Relaxed point defects in SrLaInS3Se (Pnma)

Each is one defect in a periodic cell, named by the atoms that it adds and removes. Nearby atoms may have rearranged, and its site needn't be the most stable one. Unless it was free, the lattice is the bulk crystal's, which may come from another functional.

In in place of one Se atom (In13La12S36Se11Sr12, charge +1), loosely relaxed in r2SCAN+rVV10:
84
Lattice="11.5768 0 0 0 12.2832 0 0 0 14.667" pbc="T T T"
Se 1.64 3.074 0.126
Se 1.617 7.158 0.123
Se 1.638 11.271 0.131
S 5.047 7.168 1.274
S 5.066 3.08 1.375
La 7.086 5.143 1.416
S 5.045 11.296 1.388
La 7.061 1.047 1.495
La 7.036 9.233 1.461
In 10.912 3.102 1.658
In 10.934 7.159 1.685
In 10.893 11.248 1.661
Sr 3.004 9.158 2.236
Sr 3.004 1.045 2.253
Sr 3.057 5.122 2.303
S 8.597 7.183 2.742
S 8.607 3.102 2.774
S 8.569 11.278 2.81
S 0.064 1.035 3.053
S 0.117 5.11 3.089
S 0.06 9.199 3.074
S 5.953 5.332 4.117
S 5.863 9.104 4.205
S 2.573 11.2 4.308
S 6.027 1.24 4.458
S 2.879 3.036 4.534
S 2.785 7.149 4.486
Sr 8.927 5.152 4.936
Sr 8.881 9.198 4.946
Sr 8.948 1.058 4.962
In 5.297 3.403 5.455
In 4.656 10.757 5.578
La 1.229 1.015 5.731
In 5.076 7.137 5.696
La 1.211 9.17 5.845
La 1.307 5.103 5.853
S 10.898 3.068 5.966
S 10.837 7.144 6.008
S 10.858 11.271 5.996
In 5.678 0.45 7.003
Se 7.604 3.343 7.141
Se 7.405 7.166 7.207
Se 7.718 10.982 7.234
Se 4.144 4.914 7.405
Se 3.97 8.932 7.508
S 0.935 1.041 8.555
S 0.703 5.144 8.644
S 0.671 9.205 8.665
La 10.29 3.091 8.767
La 10.231 7.179 8.801
La 10.327 11.28 8.818
In 6.503 5.169 8.968
In 6.485 9.194 9.014
In 6.338 1.153 9.535
Sr 2.607 7.162 9.746
Sr 2.611 3.154 9.785
Sr 2.613 11.19 9.781
S 8.763 1.059 10.183
S 8.781 5.116 10.187
S 8.778 9.231 10.207
S 5.633 7.168 10.384
S 5.58 3.266 10.527
S 5.572 11.173 10.47
S 11.482 3.072 11.548
S 11.452 7.184 11.562
S 11.485 11.291 11.564
S 2.98 1.035 11.869
S 2.94 5.138 11.916
S 2.935 9.211 11.915
Sr 8.538 3.099 12.385
Sr 8.504 7.182 12.352
Sr 8.517 11.269 12.377
In 0.639 1.038 12.998
In 0.605 5.141 12.972
In 0.602 9.218 12.996
La 4.522 7.177 13.172
La 4.488 11.268 13.245
S 6.498 1.045 13.346
La 4.481 3.088 13.255
S 6.504 5.127 13.328
S 6.499 9.235 13.346
Se 9.9 1.043 14.528
Se 9.915 5.134 14.519
Se 9.898 9.25 14.525

In in place of one Se atom (In13La12S36Se11Sr12, charge +3), loosely relaxed in r2SCAN+rVV10:
84
Lattice="11.5768 0 0 0 12.2832 0 0 0 14.667" pbc="T T T"
Se 1.633 3.056 0.127
Se 1.638 7.161 0.133
Se 1.633 11.263 0.125
S 5.082 3.037 1.348
S 5.069 7.164 1.253
S 5.083 11.289 1.346
La 7.092 5.127 1.393
La 7.094 9.2 1.398
La 7.085 1.023 1.455
In 10.905 3.093 1.681
In 10.986 7.163 1.724
In 10.903 11.236 1.682
Sr 3.032 1.02 2.282
Sr 3.07 5.129 2.295
Sr 3.071 9.199 2.298
S 8.639 7.162 2.737
S 8.569 3.066 2.796
S 8.565 11.263 2.796
S 0.069 1.022 3.061
S 0.121 5.092 3.104
S 0.119 9.234 3.103
S 5.923 5.292 4.1
S 5.919 9.033 4.1
S 5.883 1.029 4.42
S 2.822 3.043 4.525
S 2.78 7.162 4.5
S 2.83 11.289 4.537
Sr 8.888 5.141 4.934
Sr 8.887 9.185 4.931
Sr 8.869 1.021 4.971
In 5.174 3.365 5.386
In 5.186 10.966 5.39
La 1.156 1.026 5.738
In 5.047 7.161 5.685
La 1.256 9.208 5.849
La 1.253 5.119 5.852
S 10.804 3.08 5.998
S 10.84 7.165 5.998
S 10.805 11.247 6.002
Se 7.394 3.131 7.134
Se 7.42 7.165 7.144
Se 7.385 11.201 7.129
Se 4.118 5.047 7.399
Se 4.121 9.264 7.398
In 5.519 1.031 7.512
S 0.822 1.022 8.562
S 0.673 5.125 8.645
S 0.672 9.204 8.642
La 10.275 3.069 8.794
La 10.247 7.165 8.789
La 10.276 11.259 8.799
In 6.466 5.174 8.921
In 6.463 9.148 8.922
Sr 2.652 7.166 9.66
Sr 2.539 3.122 9.766
Sr 2.535 11.205 9.768
S 8.724 5.078 10.131
S 8.72 9.249 10.128
S 8.786 1.021 10.259
S 5.636 7.16 10.347
S 5.447 3.241 10.428
S 5.439 11.085 10.416
In 6.352 1.02 10.561
S 11.515 3.064 11.546
S 11.517 11.261 11.55
S 11.424 7.164 11.551
S 3.012 1.022 11.859
S 2.932 5.157 11.871
S 2.938 9.169 11.87
Sr 8.483 7.165 12.312
Sr 8.672 3.137 12.466
Sr 8.673 11.191 12.467
In 0.663 1.021 13.007
In 0.623 5.15 12.986
In 0.629 9.171 12.988
S 6.494 1.024 13.202
La 4.535 7.161 13.153
La 4.418 11.195 13.248
La 4.416 3.137 13.252
S 6.514 5.087 13.291
S 6.512 9.241 13.293
Se 9.899 1.021 14.546
Se 9.932 5.126 14.543
Se 9.934 9.204 14.545

In in place of one Se atom (In13La12S36Se11Sr12, charge +5), loosely relaxed in r2SCAN+rVV10:
84
Lattice="11.5768 0 0 0 12.2832 0 0 0 14.667" pbc="T T T"
Se 1.586 3.055 0.143
Se 1.616 7.135 0.111
Se 1.608 11.248 0.125
La 7.143 1.026 1.332
S 5.058 7.168 1.26
S 5.083 2.996 1.446
La 7.066 5.133 1.371
La 7.05 9.225 1.411
S 5.09 11.363 1.377
In 10.86 3.103 1.682
In 10.961 7.182 1.694
In 10.872 11.221 1.684
Sr 2.937 1.005 2.213
Sr 3.022 5.168 2.266
Sr 3.063 9.217 2.309
S 8.599 7.2 2.684
S 8.509 3.049 2.765
S 8.51 11.305 2.794
S 0.03 1.016 3.048
S 0.089 5.118 3.079
S 0.107 9.238 3.099
S 5.997 5.346 4.122
S 5.947 9.157 4.16
S 2.694 3.069 4.406
S 2.781 7.185 4.494
S 2.832 11.313 4.523
Sr 9.037 5.189 4.766
Sr 9.003 1.054 4.868
Sr 8.939 9.201 4.88
S 5.829 1.198 5.16
In 4.932 3.543 5.319
In 5.066 7.238 5.631
In 5.082 10.952 5.592
La 1.154 1.013 5.74
La 1.249 5.143 5.836
La 1.25 9.221 5.864
S 10.884 3.077 5.975
S 10.843 7.177 6.005
S 10.789 11.251 6.02
Se 7.812 3.612 7.059
Se 7.421 7.343 7.145
Se 7.379 11.241 7.26
Se 4.171 5.099 7.378
Se 4.092 9.279 7.48
In 6.65 1.406 7.575
S 0.844 0.983 8.554
S 0.674 5.129 8.63
S 0.647 9.17 8.652
La 10.325 3.071 8.795
In 6.547 5.285 8.828
La 10.217 7.143 8.791
La 10.295 11.231 8.822
In 6.456 9.073 9.056
S 5.303 2.546 9.353
Sr 2.585 7.142 9.717
Sr 2.431 3.091 9.811
Sr 2.492 11.164 9.819
S 8.704 1.018 10.186
S 8.69 5.047 10.186
S 8.741 9.221 10.181
S 5.574 7.065 10.363
S 5.362 10.925 10.48
In 6.28 0.818 10.706
S 11.399 7.123 11.546
S 11.499 3.033 11.564
S 11.496 11.256 11.554
S 3.047 1.016 11.882
S 2.984 5.071 11.872
S 2.903 9.123 11.918
Sr 8.462 7.123 12.345
Sr 8.693 3.109 12.469
Sr 8.674 11.146 12.472
In 0.668 0.991 13
In 0.623 5.139 12.969
In 0.586 9.139 12.975
S 6.45 1.066 13.179
La 4.516 7.116 13.166
S 6.433 4.952 13.251
S 6.481 9.214 13.318
La 4.37 11.15 13.292
La 4.312 3.077 13.406
Se 9.889 0.997 14.515
Se 9.915 5.108 14.536
Se 9.93 9.197 14.549

In in place of one Se atom (In13La12S36Se11Sr12, charge -1), loosely relaxed in r2SCAN+rVV10:
84
Lattice="11.5768 0 0 0 12.2832 0 0 0 14.667" pbc="T T T"
Se 1.644 3.068 0.116
Se 1.637 7.156 0.127
Se 1.644 11.251 0.116
S 5.055 3.096 1.319
S 5.043 7.164 1.318
S 5.056 11.228 1.321
La 7.081 1.021 1.475
La 7.048 5.118 1.5
La 7.053 9.207 1.502
In 10.915 3.089 1.674
In 10.913 7.163 1.691
In 10.918 11.234 1.679
Sr 3.106 1.021 2.291
Sr 3.03 5.141 2.271
Sr 3.03 9.183 2.276
S 8.611 3.072 2.806
S 8.583 7.161 2.811
S 8.611 11.254 2.808
S 0.112 1.02 3.008
S 0.086 5.136 3.082
S 0.092 9.188 3.082
S 5.929 1.028 4.07
S 5.869 5.159 4.261
S 5.869 9.168 4.26
S 2.677 3.114 4.364
S 2.677 11.216 4.367
S 2.783 7.159 4.491
Sr 8.866 5.112 5.016
Sr 8.865 9.21 5.017
Sr 8.741 1.02 5.066
In 4.998 3.185 5.536
In 5.002 11.145 5.538
La 1.233 1.025 5.695
In 5.057 7.165 5.733
La 1.273 5.115 5.853
La 1.279 9.208 5.853
S 10.861 3.043 5.962
S 10.848 7.164 6.006
S 10.865 11.279 5.964
In 4.909 1.024 7.216
Se 7.645 3.249 7.235
Se 7.422 7.16 7.205
Se 7.652 11.071 7.237
Se 4.029 5.215 7.519
Se 4.025 9.116 7.521
S 0.97 1.022 8.537
S 0.686 5.128 8.662
S 0.687 9.203 8.661
La 10.306 3.067 8.778
La 10.252 7.167 8.801
La 10.311 11.26 8.782
In 6.47 5.119 8.975
In 6.473 9.208 8.973
In 6.415 1.02 9.476
Sr 2.678 3.158 9.745
Sr 2.69 7.166 9.671
Sr 2.678 11.171 9.746
S 8.818 1.022 10.229
S 8.79 5.111 10.177
S 8.79 9.217 10.182
S 5.694 7.166 10.415
S 5.654 3.233 10.57
S 5.653 11.093 10.571
S 11.489 3.067 11.552
S 11.449 7.164 11.574
S 11.488 11.264 11.558
S 2.984 1.022 11.852
S 2.953 5.144 11.896
S 2.953 9.184 11.897
Sr 8.491 7.165 12.335
Sr 8.51 3.096 12.368
Sr 8.509 11.234 12.368
In 0.645 1.024 12.982
In 0.624 5.126 12.986
In 0.624 9.202 12.985
La 4.5 3.085 13.219
La 4.538 7.165 13.186
La 4.501 11.242 13.219
S 6.493 1.023 13.324
S 6.525 5.136 13.388
S 6.528 9.193 13.392
Se 9.909 1.025 14.5
Se 9.908 5.12 14.532
Se 9.913 9.215 14.534

In in place of one Se atom (In13La12S36Se11Sr12, charge -3), loosely relaxed in r2SCAN+rVV10:
84
Lattice="11.5768 0 0 0 12.2832 0 0 0 14.667" pbc="T T T"
Se 1.659 3.066 0.127
Se 1.657 7.156 0.123
Se 1.657 11.251 0.124
S 5.068 3.085 1.281
S 5.047 7.166 1.317
S 5.066 11.238 1.281
La 7.119 1.019 1.428
La 7.041 5.111 1.526
La 7.045 9.214 1.531
In 10.949 3.081 1.691
In 10.923 7.163 1.678
In 10.953 11.244 1.697
Sr 3.069 5.115 2.312
Sr 3.067 9.21 2.318
Sr 3.144 1.02 2.354
S 8.634 3.072 2.799
S 8.596 7.162 2.807
S 8.637 11.253 2.801
S 0.126 1.022 3.038
S 0.115 5.144 3.074
S 0.12 9.18 3.073
S 6.001 1.024 3.98
S 5.884 5.117 4.275
S 5.876 9.214 4.279
S 2.711 3.098 4.4
S 2.708 11.229 4.402
S 2.806 7.159 4.485
Sr 8.901 5.128 5.013
Sr 8.892 9.198 5.016
Sr 8.785 1.02 5.059
In 5.167 3.011 5.639
In 5.154 11.326 5.637
In 5.095 7.163 5.713
La 1.263 1.026 5.819
La 1.322 5.096 5.861
La 1.326 9.226 5.861
S 10.883 3.064 5.952
S 10.88 7.165 6.003
S 10.887 11.259 5.956
Se 7.726 3.344 7.227
Se 7.44 7.169 7.222
Se 7.718 10.992 7.229
In 4.261 1.031 7.391
Se 4.035 5.245 7.532
Se 4.032 9.096 7.53
S 0.69 1.018 8.648
S 0.687 5.125 8.67
S 0.682 9.205 8.669
La 10.274 3.077 8.778
La 10.245 7.164 8.793
La 10.269 11.249 8.776
In 6.435 5.115 8.996
In 6.439 9.206 8.994
In 6.421 1.014 9.094
Sr 2.663 3.093 9.683
Sr 2.697 7.168 9.659
Sr 2.668 11.234 9.68
S 8.745 1.022 10.172
S 8.77 5.139 10.204
S 8.774 9.187 10.204
S 5.685 7.164 10.446
S 5.657 3.207 10.529
S 5.66 11.114 10.529
S 11.455 3.077 11.577
S 11.445 7.161 11.581
S 11.453 11.253 11.576
S 2.949 1.021 11.86
S 2.943 5.128 11.876
S 2.941 9.201 11.879
Sr 8.464 3.085 12.315
Sr 8.465 11.242 12.314
Sr 8.495 7.166 12.354
In 0.627 1.021 12.979
In 0.625 5.121 12.988
In 0.623 9.205 12.984
La 4.514 3.083 13.165
La 4.519 7.164 13.177
La 4.513 11.245 13.164
S 6.493 1.021 13.302
S 6.523 5.146 13.4
S 6.524 9.184 13.407
Se 9.899 1.023 14.493
Se 9.907 5.119 14.537
Se 9.911 9.212 14.54

In in place of one Se atom (In13La12S36Se11Sr12, charge +2, atomic moments summing to 0.6 μB), loosely relaxed in r2SCAN+rVV10:
84
Lattice="11.5768 0 0 0 12.2832 0 0 0 14.667" pbc="T T T"
Se 1.637 3.049 0.125
Se 1.633 7.159 0.144
Se 1.637 11.269 0.127
S 5.082 3.048 1.332
S 5.056 7.163 1.289
S 5.081 11.276 1.33
La 7.088 1.02 1.408
La 7.078 5.129 1.427
La 7.082 9.198 1.425
In 10.909 3.093 1.673
In 10.971 7.163 1.724
In 10.909 11.236 1.674
Sr 3.056 1.021 2.286
Sr 3.064 5.122 2.296
Sr 3.063 9.203 2.299
S 8.578 3.064 2.782
S 8.627 7.163 2.763
S 8.577 11.263 2.783
S 0.075 1.021 3.052
S 0.116 5.098 3.104
S 0.115 9.229 3.105
S 5.905 5.224 4.148
S 5.907 9.084 4.138
S 5.912 1.016 4.221
S 2.799 3.048 4.505
S 2.778 7.161 4.5
S 2.813 11.285 4.519
Sr 8.874 9.197 4.95
Sr 8.848 1.022 4.966
Sr 8.873 5.128 4.952
In 5.159 3.242 5.419
In 5.181 11.07 5.41
La 1.165 1.025 5.735
In 5.056 7.158 5.672
La 1.255 5.115 5.856
La 1.261 9.211 5.853
S 10.809 3.075 5.998
S 10.841 7.165 5.995
S 10.809 11.251 6.001
Se 7.43 3.118 7.149
Se 7.406 11.225 7.137
Se 7.416 7.168 7.157
Se 4.108 5.066 7.404
Se 4.109 9.268 7.399
In 5.505 1.051 7.574
S 0.859 1.021 8.563
S 0.681 9.206 8.647
S 0.683 5.124 8.65
La 10.286 3.06 8.799
La 10.257 7.165 8.789
La 10.286 11.27 8.802
In 6.45 5.171 8.933
In 6.446 9.156 8.934
Sr 2.67 7.166 9.659
Sr 2.579 3.138 9.77
Sr 2.579 11.19 9.772
S 8.734 5.087 10.119
S 8.731 9.243 10.116
In 6.328 1.018 10.314
S 8.821 1.021 10.269
S 5.641 7.164 10.364
S 5.49 3.329 10.519
S 5.484 10.994 10.517
S 11.503 3.068 11.547
S 11.504 11.257 11.548
S 11.415 7.164 11.557
S 3.005 1.023 11.852
S 2.922 5.164 11.89
S 2.922 9.161 11.889
Sr 8.473 7.164 12.307
Sr 8.62 3.132 12.435
Sr 8.622 11.195 12.437
In 0.655 1.02 12.99
In 0.613 5.149 12.988
In 0.616 9.175 12.99
S 6.48 1.02 13.146
La 4.436 3.126 13.242
La 4.529 7.164 13.179
La 4.432 11.2 13.24
S 6.517 5.113 13.333
S 6.517 9.215 13.332
Se 9.902 1.023 14.525
Se 9.924 5.121 14.54
Se 9.927 9.207 14.54

In in place of one Se atom (In13La12S36Se11Sr12, charge +4, atomic moments summing to 0.6 μB), relaxed in r2SCAN+rVV10:
84
Lattice="11.5768 0 0 0 12.2832 0 0 0 14.667" pbc="T T T"
Se 1.605 3.065 0.116
Se 1.604 7.16 0.135
Se 1.609 11.257 0.116
La 7.127 1.021 1.302
S 5.054 7.162 1.279
S 5.087 2.99 1.375
La 7.064 5.117 1.392
La 7.061 9.21 1.391
S 5.087 11.337 1.377
In 10.876 3.102 1.658
In 10.96 7.166 1.705
In 10.876 11.228 1.656
Sr 2.954 1.021 2.192
Sr 3.042 5.129 2.279
Sr 3.046 9.198 2.279
S 8.605 7.165 2.705
S 8.521 3.038 2.768
S 8.52 11.288 2.769
S 0.04 1.02 3.037
S 0.092 5.097 3.092
S 0.095 9.233 3.092
S 5.95 5.265 4.123
S 5.95 9.06 4.123
S 2.777 3.036 4.463
S 2.788 7.166 4.508
S 2.787 11.292 4.471
Sr 9.002 1.024 4.853
Sr 8.947 5.148 4.86
Sr 8.948 9.177 4.862
S 5.873 1.027 4.976
In 5.045 3.441 5.443
In 5.056 10.882 5.456
La 1.157 1.021 5.721
In 5.071 7.161 5.652
La 1.252 5.118 5.839
La 1.25 9.212 5.842
S 10.83 3.077 5.993
S 10.839 7.163 5.992
S 10.826 11.252 5.991
Se 7.558 3.343 7.146
Se 7.542 10.991 7.141
Se 7.381 7.165 7.158
Se 4.121 5.008 7.432
Se 4.116 9.301 7.434
In 6.449 1.03 7.509
S 0.878 1.024 8.536
S 0.669 5.142 8.629
S 0.668 9.184 8.632
La 10.307 3.079 8.799
La 10.224 7.163 8.781
La 10.309 11.247 8.796
In 6.481 5.211 9
In 6.478 9.114 9.002
Sr 2.583 7.163 9.726
Sr 2.507 3.145 9.805
Sr 2.503 11.184 9.803
S 8.739 1.018 10.17
S 8.75 5.096 10.163
S 8.749 9.232 10.16
S 5.42 3.275 10.44
S 5.566 7.162 10.365
S 5.414 11.054 10.434
In 6.264 1.022 10.474
S 11.48 3.056 11.544
S 11.403 7.166 11.547
S 11.479 11.268 11.541
S 3.007 1.021 11.859
S 2.92 5.153 11.91
S 2.919 9.174 11.908
Sr 8.477 7.163 12.34
Sr 8.619 3.133 12.417
Sr 8.62 11.195 12.42
In 0.655 1.019 12.979
In 0.593 5.152 12.974
In 0.594 9.173 12.976
S 6.484 1.023 13.149
La 4.503 7.164 13.185
La 4.405 3.114 13.265
S 6.476 5.084 13.302
S 6.477 9.242 13.298
La 4.407 11.212 13.266
Se 9.894 1.025 14.496
Se 9.916 5.11 14.529
Se 9.914 9.221 14.53

In in place of one Se atom (In13La12S36Se11Sr12, charge -2, atomic moments summing to 0.5 μB), relaxed in r2SCAN+rVV10:
84
Lattice="11.5768 0 0 0 12.2832 0 0 0 14.667" pbc="T T T"
Se 1.647 3.066 0.119
Se 1.649 7.156 0.125
Se 1.65 11.254 0.12
S 5.063 3.089 1.3
S 5.049 7.165 1.322
S 5.062 11.235 1.302
La 7.096 1.019 1.46
La 7.049 5.112 1.514
La 7.052 9.215 1.515
In 10.932 3.084 1.688
In 10.916 7.165 1.682
In 10.936 11.243 1.689
Sr 3.12 1.021 2.323
Sr 3.049 5.127 2.293
Sr 3.048 9.199 2.297
S 8.619 3.07 2.81
S 8.59 7.164 2.811
S 8.623 11.255 2.812
S 0.122 1.021 3.029
S 0.1 5.142 3.078
S 0.105 9.186 3.079
S 5.954 1.025 4.049
S 5.876 5.131 4.273
S 5.873 9.197 4.274
S 2.709 3.11 4.385
S 2.708 11.218 4.386
S 2.798 7.161 4.485
Sr 8.89 5.121 5.015
Sr 8.885 9.204 5.018
Sr 8.766 1.02 5.075
In 5.113 3.088 5.598
In 5.106 11.24 5.607
In 5.078 7.164 5.726
La 1.271 1.023 5.767
La 1.307 5.107 5.855
La 1.31 9.22 5.857
S 10.88 3.054 5.958
S 10.869 7.165 6.006
S 10.882 11.27 5.958
Se 7.672 3.303 7.222
Se 7.432 7.165 7.214
Se 7.674 11.025 7.226
In 4.427 1.026 7.336
Se 4.04 5.23 7.526
Se 4.036 9.102 7.527
S 0.802 1.023 8.603
S 0.691 5.121 8.663
S 0.689 9.206 8.665
La 10.286 3.072 8.773
La 10.253 7.164 8.799
La 10.288 11.254 8.774
In 6.45 5.121 8.993
In 6.455 9.203 8.992
In 6.412 1.015 9.225
Sr 2.684 3.113 9.699
Sr 2.694 7.166 9.659
Sr 2.685 11.214 9.698
S 8.77 1.021 10.181
S 8.781 5.125 10.187
S 8.785 9.202 10.19
S 5.687 7.165 10.438
S 5.669 3.213 10.546
S 5.668 11.109 10.547
S 11.471 3.069 11.565
S 11.45 7.165 11.58
S 11.469 11.258 11.565
S 2.971 1.021 11.854
S 2.947 5.133 11.876
S 2.945 9.196 11.879
Sr 8.485 3.085 12.332
Sr 8.493 7.164 12.34
Sr 8.485 11.243 12.334
In 0.638 1.02 12.976
In 0.625 5.121 12.984
In 0.624 9.207 12.985
La 4.508 3.085 13.186
La 4.523 7.164 13.184
La 4.509 11.244 13.188
S 6.494 1.023 13.321
S 6.525 5.141 13.394
S 6.527 9.188 13.398
Se 9.908 1.025 14.503
Se 9.907 5.118 14.534
Se 9.909 9.214 14.536

In in place of one Sr atom (In13La12S36Se12Sr11, charge +1), loosely relaxed in r2SCAN+rVV10:
84
Lattice="11.5768 0 0 0 12.2832 0 0 0 14.667" pbc="T T T"
Se 1.596 11.212 0.049
Se 1.597 3.117 0.051
Se 1.655 7.162 0.129
La 7.214 1.026 1.399
S 4.974 2.906 1.404
S 5.043 7.167 1.354
S 4.974 11.424 1.405
La 7.04 5.113 1.523
La 7.041 9.221 1.524
In 10.917 7.165 1.647
In 10.96 3.062 1.682
In 10.958 11.268 1.681
Sr 3.005 5.092 2.247
Sr 3.002 9.238 2.247
S 8.61 3.083 2.808
S 8.592 7.166 2.81
S 8.609 11.25 2.808
In 3.931 1.022 2.955
S 0.123 1.023 3.079
S 0.105 5.12 3.098
S 0.103 9.21 3.099
S 6.037 1.023 4.334
S 5.923 5.102 4.266
S 5.922 9.229 4.262
S 2.933 2.962 4.411
S 2.933 11.368 4.414
S 2.833 7.165 4.475
Sr 9.002 1.023 4.95
Sr 8.892 5.125 5.01
Sr 8.89 9.204 5.009
In 5.15 7.167 5.628
La 1.278 1.025 5.814
In 5.2 3.128 5.771
La 1.301 5.123 5.827
La 1.302 9.206 5.825
In 5.2 11.199 5.772
S 10.899 3.089 5.987
S 10.897 7.165 6.007
S 10.9 11.241 5.986
Se 7.496 3.08 7.225
Se 7.436 7.168 7.218
Se 7.497 11.257 7.225
Se 4.159 1.022 7.441
Se 4.12 5.11 7.438
Se 4.119 9.221 7.44
S 0.734 1.024 8.612
S 0.729 5.126 8.625
S 0.731 9.206 8.622
La 10.303 3.074 8.804
La 10.305 7.167 8.823
La 10.303 11.258 8.804
In 6.453 5.128 9.048
In 6.452 9.202 9.048
In 6.442 1.023 9.061
Sr 2.693 3.08 9.649
Sr 2.692 11.251 9.648
Sr 2.69 7.167 9.676
S 8.762 1.023 10.152
S 8.764 5.127 10.172
S 8.764 9.204 10.172
S 5.652 3.08 10.423
S 5.656 7.165 10.435
S 5.652 11.25 10.422
S 11.436 3.061 11.53
S 11.436 11.271 11.532
S 11.457 7.166 11.608
S 2.954 1.023 11.805
S 2.965 5.117 11.837
S 2.964 9.215 11.837
Sr 8.483 3.077 12.342
Sr 8.482 11.255 12.342
Sr 8.472 7.166 12.384
In 0.632 1.024 12.943
In 0.628 5.08 12.986
In 0.627 9.25 12.985
La 4.442 3.041 13.193
La 4.464 7.167 13.205
La 4.441 11.287 13.196
S 6.486 1.024 13.323
S 6.441 5.076 13.405
S 6.442 9.255 13.407
Se 9.905 1.026 14.511
Se 9.866 5.13 14.562
Se 9.868 9.207 14.56

In in place of one Sr atom (In13La12S36Se12Sr11, charge -1), relaxed in r2SCAN+rVV10:
84
Lattice="11.5768 0 0 0 12.2832 0 0 0 14.667" pbc="T T T"
Se 1.606 3.145 0.07
Se 1.664 7.161 0.14
Se 1.603 11.182 0.07
S 5.105 3.15 1.304
S 5.07 7.167 1.321
S 5.108 11.18 1.306
La 7.093 5.134 1.449
La 6.977 1.025 1.514
La 7.094 9.198 1.452
In 10.922 3.063 1.686
In 10.941 7.165 1.687
In 10.923 11.264 1.687
In 2.938 1.031 2.261
Sr 3.086 5.087 2.321
Sr 3.083 9.246 2.326
S 8.596 3.075 2.807
S 8.624 7.166 2.836
S 8.595 11.258 2.803
S 0.02 1.023 3.135
S 0.116 5.108 3.093
S 0.118 9.219 3.093
S 5.919 5.122 4.249
S 5.92 9.208 4.249
S 5.968 1.025 4.298
S 2.83 3.092 4.545
S 2.822 7.163 4.51
S 2.826 11.245 4.548
Sr 8.907 1.021 4.983
Sr 8.869 5.114 5.004
Sr 8.871 9.217 5.003
In 5.152 3.071 5.641
In 5.148 7.165 5.641
In 5.15 11.262 5.639
La 1.305 1.031 5.819
La 1.289 5.12 5.858
La 1.292 9.205 5.859
S 10.859 3.082 6.005
S 10.852 7.165 6.019
S 10.868 11.25 6.007
Se 7.454 3.08 7.217
Se 7.452 7.167 7.216
Se 7.451 11.254 7.215
Se 4.135 1.021 7.473
Se 4.135 5.126 7.465
Se 4.138 9.205 7.466
S 0.728 1.02 8.633
S 0.723 5.124 8.66
S 0.719 9.21 8.663
La 10.296 3.069 8.802
La 10.294 7.163 8.821
La 10.29 11.265 8.802
In 6.427 1.023 9.02
In 6.434 5.115 9.022
In 6.434 9.214 9.024
Sr 2.706 3.069 9.653
Sr 2.719 7.166 9.656
Sr 2.71 11.261 9.657
S 8.751 1.025 10.15
S 8.761 5.112 10.153
S 8.763 9.214 10.153
S 5.666 3.068 10.432
S 5.674 7.164 10.421
S 5.668 11.261 10.434
S 11.447 3.062 11.545
S 11.444 11.266 11.546
S 11.469 7.167 11.594
S 2.974 5.114 11.835
S 2.978 9.213 11.838
S 2.958 1.022 11.855
Sr 8.501 7.163 12.342
Sr 8.496 11.26 12.349
Sr 8.498 3.07 12.353
In 0.625 1.022 12.972
In 0.644 5.1 12.994
In 0.645 9.23 12.992
La 4.501 3.07 13.211
La 4.493 7.162 13.19
La 4.502 11.258 13.215
S 6.505 5.128 13.312
S 6.505 9.199 13.314
S 6.5 1.023 13.352
Se 9.91 1.027 14.533
Se 9.886 5.137 14.543
Se 9.889 9.195 14.54

In in place of one La atom (In13La11S36Se12Sr12, charge -2), relaxed in r2SCAN+rVV10:
84
Lattice="11.5768 0 0 0 12.2832 0 0 0 14.667" pbc="T T T"
Se 1.66 3.069 0.108
Se 1.656 7.163 0.112
Se 1.664 11.265 0.113
S 5.069 3.067 1.317
S 5.065 7.165 1.311
S 5.067 11.265 1.321
La 7.069 1.023 1.487
La 7.069 5.115 1.485
La 7.068 9.218 1.485
In 10.938 3.049 1.683
In 10.935 7.162 1.684
In 10.942 11.277 1.686
Sr 3.082 5.13 2.324
Sr 3.09 9.199 2.328
Sr 3.075 1.024 2.455
S 8.606 3.075 2.805
S 8.615 7.167 2.808
S 8.608 11.255 2.806
S 0.104 1.024 3.072
S 0.123 5.111 3.068
S 0.126 9.213 3.067
S 5.941 5.136 4.246
S 5.939 9.193 4.241
S 5.962 1.022 4.253
S 2.882 3.156 4.464
S 2.8 7.165 4.523
S 2.878 11.178 4.47
Sr 8.972 1.023 5.003
Sr 8.88 5.121 5.023
Sr 8.882 9.21 5.025
In 5.13 3.065 5.639
In 5.124 7.165 5.636
In 5.131 11.263 5.637
In 1.293 1.026 5.923
La 1.281 5.041 5.858
La 1.282 9.285 5.86
S 10.818 3.103 6.019
S 10.88 7.164 5.99
S 10.824 11.227 6.019
Se 7.435 3.122 7.191
Se 7.444 7.167 7.212
Se 7.438 11.21 7.194
Se 4.192 1.018 7.498
Se 4.125 5.139 7.471
Se 4.128 9.188 7.47
S 0.72 5.118 8.675
S 0.724 9.207 8.676
S 0.657 1.023 8.757
La 10.29 3.051 8.786
La 10.296 7.166 8.783
La 10.293 11.275 8.785
In 6.39 1.022 9.008
In 6.437 5.112 9.009
In 6.438 9.219 9.01
Sr 2.691 3.047 9.618
Sr 2.71 7.165 9.633
Sr 2.687 11.282 9.62
S 8.7 1.02 10.128
S 8.761 5.124 10.154
S 8.763 9.203 10.158
S 5.671 7.166 10.427
S 5.657 3.104 10.453
S 5.654 11.224 10.454
S 11.444 3.078 11.581
S 11.45 7.163 11.58
S 11.444 11.251 11.578
S 2.965 1.021 11.839
S 2.961 5.116 11.836
S 2.959 9.213 11.837
Sr 8.476 3.066 12.318
Sr 8.494 7.164 12.337
Sr 8.474 11.264 12.32
In 0.634 1.021 12.969
In 0.636 5.11 12.977
In 0.636 9.219 12.978
La 4.49 3.067 13.184
La 4.503 7.168 13.173
La 4.492 11.259 13.188
S 6.49 1.023 13.346
S 6.504 5.12 13.348
S 6.508 9.208 13.349
Se 9.883 1.027 14.488
Se 9.903 5.117 14.539
Se 9.905 9.217 14.54
